Relaxed point defects in La2S3 (Pnma)

Each is one defect in a periodic cell, named by the atoms that it adds and removes. Nearby atoms may have rearranged, and its site needn't be the most stable one. Unless it was free, the lattice is the bulk crystal's, which may come from another functional.

One S vacancy (La32S47, charge +2), relaxed in r2SCAN:
79
Lattice="7.6289 -8.3246 0 7.6289 8.3246 0 0 0 15.9182" pbc="T T T"
La 5.607 -5.2 0.712
La 5.593 -1.04 0.715
La 13.235 -1.046 0.712
La 5.593 3.119 0.715
S 8.606 -5.199 1.059
S 0.978 -1.045 1.057
S 8.583 -1.017 1.069
S 8.581 3.099 1.072
S 3.882 1.039 1.743
S 11.532 1.04 1.74
S 3.899 -3.126 1.75
S 11.528 -3.118 1.752
La 8.743 -3.1 3.23
La 1.143 1.04 3.226
La 8.744 5.179 3.231
La 8.749 1.04 3.252
S 6.528 -5.197 3.507
S 6.49 -1.019 3.517
S 14.156 -1.047 3.506
S 6.489 3.101 3.519
S 10.321 -5.168 4.47
S 2.692 -1.076 4.468
S 10.353 -1.044 4.463
S 10.356 3.124 4.463
La 4.93 -3.117 4.691
La 12.569 1.041 4.673
La 4.929 5.201 4.69
La 4.896 1.041 4.751
S 7.703 -3.034 6.212
S 7.792 1.04 6.211
S 7.701 5.116 6.214
S 7.804 -7.283 6.268
S 4.858 -5.197 6.889
S 12.485 -1.048 6.886
S 4.673 -0.91 7.058
S 4.67 2.984 7.065
La 9.318 -5.072 7.189
La 1.69 -1.17 7.188
La 9.529 -1.033 7.253
La 9.528 3.113 7.252
La 6.178 1.038 8.618
La 5.812 -3.1 8.672
La 13.504 1.037 8.655
La 5.81 5.184 8.671
S 10.477 -3.111 9.041
S 10.489 1.041 9.026
S 10.477 5.191 9.041
S 7.661 -5.24 9.649
S 7.606 -1.112 9.73
S 7.603 3.193 9.726
S 7.662 7.318 9.651
S 4.71 1.043 11.121
La 10.341 -1.012 11.229
La 10.334 3.09 11.231
La 10.299 -5.071 11.328
La 2.677 -1.174 11.327
S 12.591 1.044 11.439
S 4.948 -3.162 11.453
S 4.949 5.234 11.452
S 1.137 1.037 12.374
S 8.7 1.036 12.408
S 8.713 -3.063 12.456
S 8.712 5.148 12.455
La 6.464 -1.03 12.644
La 6.47 3.11 12.648
La 6.511 -5.218 12.706
La 14.132 -1.026 12.704
S 3.692 -1.061 14.128
S 3.696 3.14 14.125
S 11.348 -1.029 14.178
S 11.354 3.111 14.175
S 6.627 -3.104 14.846
S 6.578 1.039 14.801
S 14.29 1.04 14.845
S 6.627 5.184 14.846
La 9.628 -3.102 15.237
La 2.006 1.043 15.202
La 9.625 1.044 15.199
La 9.627 5.177 15.237
